Relaxed surfaces of Ti8C7N (Fm-3m)

Miller indices refer to the conventional cell with roughly a = 8.6 Å. A slab's termination, or an adsorbate's site, needn't be the most stable one. Unless it was free, the lattice is the bulk crystal's, which may come from another functional.

A (100) slab (14 C, 2 N and 16 Ti atoms), relaxed in r2SCAN with the first 16 atoms held:
32
Lattice="6.1021 0 0 0 6.1021 0 0 0 21.1731" pbc="T T F"
N 0 0 6.114
C 3.051 0 6.057
C 0 3.051 6.057
C 3.051 3.051 6.071
Ti 1.522 1.522 6.185
Ti 4.58 1.522 6.185
Ti 1.522 4.58 6.185
Ti 4.58 4.58 6.185
Ti 0 0 8.258
Ti 3.051 0 8.257
C 1.526 1.526 8.257
C 4.577 1.526 8.257
Ti 0 3.051 8.257
Ti 3.051 3.051 8.256
C 1.526 4.577 8.257
C 4.577 4.577 8.257
C 0 0 10.417
C 3.051 0 10.414
Ti 1.521 1.521 10.395
Ti 4.581 1.521 10.395
C 0 3.051 10.414
N 3.051 3.051 10.422
Ti 1.521 4.581 10.395
Ti 4.581 4.581 10.395
Ti 0 0 12.49
Ti 3.051 0 12.49
Ti 0 3.051 12.49
Ti 3.051 3.051 12.452
C 1.529 1.529 12.594
C 4.573 1.529 12.594
C 1.529 4.573 12.594
C 4.573 4.573 12.594

A (100) slab with H added as an adsorbate (14 C, 1 H, 2 N and 16 Ti atoms), relaxed in r2SCAN with the first 16 atoms held:
33
Lattice="6.1021 0 0 0 6.1021 0 0 0 21.1731" pbc="T T F"
N 0 0 6.114
C 3.051 0 6.057
C 0 3.051 6.057
C 3.051 3.051 6.071
Ti 1.522 1.522 6.185
Ti 4.58 1.522 6.185
Ti 1.522 4.58 6.185
Ti 4.58 4.58 6.185
Ti 0 0 8.258
Ti 3.051 0 8.257
C 1.526 1.526 8.257
C 4.577 1.526 8.257
Ti 0 3.051 8.257
Ti 3.051 3.051 8.256
C 1.526 4.577 8.257
C 4.577 4.577 8.257
C 0.002 0.001 10.423
C 3.048 0.002 10.422
Ti 1.518 1.52 10.391
Ti 4.581 1.519 10.389
C 0.002 3.048 10.421
N 3.05 3.049 10.427
Ti 1.521 4.58 10.39
Ti 4.581 4.581 10.37
Ti 3.079 3.076 12.432
Ti 6.078 3.071 12.472
Ti 3.074 6.076 12.475
Ti 6.078 6.074 12.474
C 1.527 1.519 12.646
C 4.573 1.526 12.591
C 1.53 4.568 12.591
C 4.573 4.567 12.587
H 1.521 1.641 13.758

A (100) slab with H added as an adsorbate (14 C, 1 H, 2 N and 16 Ti atoms), relaxed in r2SCAN with the first 16 atoms held:
33
Lattice="6.1021 0 0 0 6.1021 0 0 0 21.1731" pbc="T T F"
C 1.53 1.53 6.072
C 4.572 1.53 6.072
C 1.53 4.572 6.072
C 4.572 4.572 6.072
Ti 0 0 6.181
Ti 3.051 0 6.176
Ti 0 3.051 6.176
Ti 3.051 3.051 6.212
C 0 0 8.258
C 3.051 0 8.258
Ti 1.525 1.525 8.258
Ti 4.577 1.525 8.258
C 0 3.051 8.258
N 3.051 3.051 8.258
Ti 1.525 4.577 8.258
Ti 4.577 4.577 8.258
Ti 0 0 10.388
Ti 3.051 0 10.365
C 1.525 1.529 10.426
C 4.577 1.529 10.426
Ti 0 3.051 10.387
Ti 3.051 3.052 10.388
C 1.524 4.574 10.427
C 4.578 4.574 10.427
Ti 1.551 1.499 12.461
Ti 4.552 1.499 12.461
Ti 1.55 4.606 12.462
Ti 4.552 4.606 12.462
N 0 0.004 12.554
C 3.051 0.003 12.613
C 3.051 3.054 12.594
C 0 3.055 12.686
H 0 2.996 13.804
